Relaxed surfaces of BiPO4 (I41/amd)

Miller indices refer to the conventional cell with roughly a = 7.1 Å, c = 6.3 Å. A slab's termination, or an adsorbate's site, needn't be the most stable one. Unless it was free, the lattice is the bulk crystal's, which may come from another functional.

A (100) slab (6 Bi, 24 O and 6 P atoms), relaxed in r2SCAN:
36
Lattice="6.1995 0 0 0 7.1155 0 0 0 24.001" pbc="T T F"
O 0.141 1.779 7.244
O 6.059 5.337 7.244
P 5.379 1.779 8.422
P 0.82 5.337 8.422
O 4.442 0.558 8.481
Bi 2.102 1.779 8.465
O 4.442 2.999 8.481
O 1.757 4.116 8.481
Bi 4.098 5.337 8.465
O 1.757 6.557 8.481
O 0.189 1.779 9.661
O 6.011 5.337 9.661
O 2.859 1.779 10.786
O 3.341 5.337 10.786
O 4.79 0.567 12.001
Bi 0.759 1.779 12.001
P 3.829 1.779 12.001
O 4.79 2.991 12.001
O 1.409 4.125 12.001
P 2.371 5.337 12.001
Bi 5.44 5.337 12.001
O 1.409 6.548 12.001
O 2.859 1.779 13.215
O 3.341 5.337 13.215
O 0.189 1.779 14.34
O 6.011 5.337 14.34
O 4.442 0.558 15.52
Bi 2.102 1.779 15.536
O 4.442 2.999 15.52
O 1.757 4.116 15.52
Bi 4.098 5.337 15.536
O 1.757 6.557 15.52
P 5.379 1.779 15.579
P 0.82 5.337 15.579
O 0.141 1.779 16.757
O 6.059 5.337 16.757

A (310) slab (10 Bi, 40 O and 10 P atoms), relaxed in r2SCAN:
60
Lattice="6.1995 0 0 -3.0998 11.2505 0 0 0 26.8866" pbc="T T F"
O 3.436 6.913 7.316
O 1.492 8.448 8.109
O 3.104 3.616 8.397
P 2.463 7.33 8.398
Bi -0.658 7.23 8.532
O 1.489 6.149 8.862
O -1.16 5.115 9.212
O 3.266 0.182 9.417
P 4.055 3.961 9.53
Bi 1.152 3.954 9.566
O 3.478 7.687 9.594
O 4.967 2.8 9.955
O 1.388 1.725 10.252
P 2.307 0.526 10.545
Bi 5.24 0.581 10.57
O -0.177 7.987 10.62
O 3.056 4.348 10.705
O -1.749 10.637 10.932
O 1.753 9.559 11.308
O 3.314 0.884 11.729
P 0.817 8.411 11.745
Bi -2.302 8.474 11.736
O 0.285 4.726 11.781
O 1.791 7.267 12.108
O -1.656 6.235 12.573
O -0.286 1.266 12.795
P -0.687 5.085 12.937
O -0.112 8.821 12.89
Bi 2.39 5.103 12.95
O 4.561 3.931 13.326
O 1.639 2.82 13.56
Bi 3.809 1.647 13.936
P 0.687 1.666 13.95
O 3.212 9.18 13.996
O 0.286 5.485 14.092
O 1.656 0.516 14.313
O 1.309 10.733 14.778
O -0.285 2.024 15.106
P 2.283 9.589 15.142
O 2.886 5.866 15.157
Bi -0.798 9.526 15.15
O 1.346 8.442 15.579
O -1.351 7.364 15.954
O 3.144 2.402 16.182
Bi 0.96 6.169 16.317
P 3.892 6.224 16.342
O 3.277 10.014 16.267
O 4.812 5.026 16.634
O 1.233 3.951 16.931
Bi 5.047 2.797 17.32
O -0.378 10.313 17.293
P 2.144 2.789 17.357
O 2.934 6.568 17.469
O 1.16 1.635 17.675
O 4.711 0.601 18.025
Bi -2.442 10.771 18.355
O 3.095 3.134 18.49
P 0.636 10.671 18.488
O 1.608 9.552 18.778
O -0.336 11.087 19.571

A (101) slab (6 Bi, 24 O and 6 P atoms), relaxed in r2SCAN:
36
Lattice="5.9096 0 0 -1.6259 5.6815 0 0 0 27.3142" pbc="T T F"
Bi 1.651 0.983 7.443
O 3.307 2.607 7.606
O -1.08 4.626 7.606
O 1.739 5.372 8.083
O -0.151 2.342 8.31
P 4.488 3.299 8.281
O 1.867 0.82 9.591
P 1.515 5.541 9.584
O 4.239 3.487 9.83
O 4.314 0.495 10.343
O 1.227 4.238 10.343
Bi 0.071 2.174 10.694
Bi 3.131 4.323 11.935
O 0.564 0.277 12.333
O 2.031 2.222 12.333
O 4.959 2.945 12.737
O 1.398 5.63 13.02
P 1.78 0.885 13.053
P 4.723 3.122 14.261
O 3.48 4.06 14.294
O 1.545 1.063 14.577
O 4.473 1.786 14.981
O 0.03 3.731 14.981
Bi 1.747 5.366 15.379
Bi 0.523 1.833 16.62
O 2.189 3.513 16.971
O 3.651 5.451 16.971
O 2.265 0.52 17.484
O 4.637 3.187 17.724
P 3.362 4.148 17.731
P 2.015 0.708 19.033
O 0.745 1.666 19.004
O 3.139 4.317 19.231
O 3.197 1.401 19.708
O 0.049 5.063 19.708
Bi 4.853 3.024 19.871
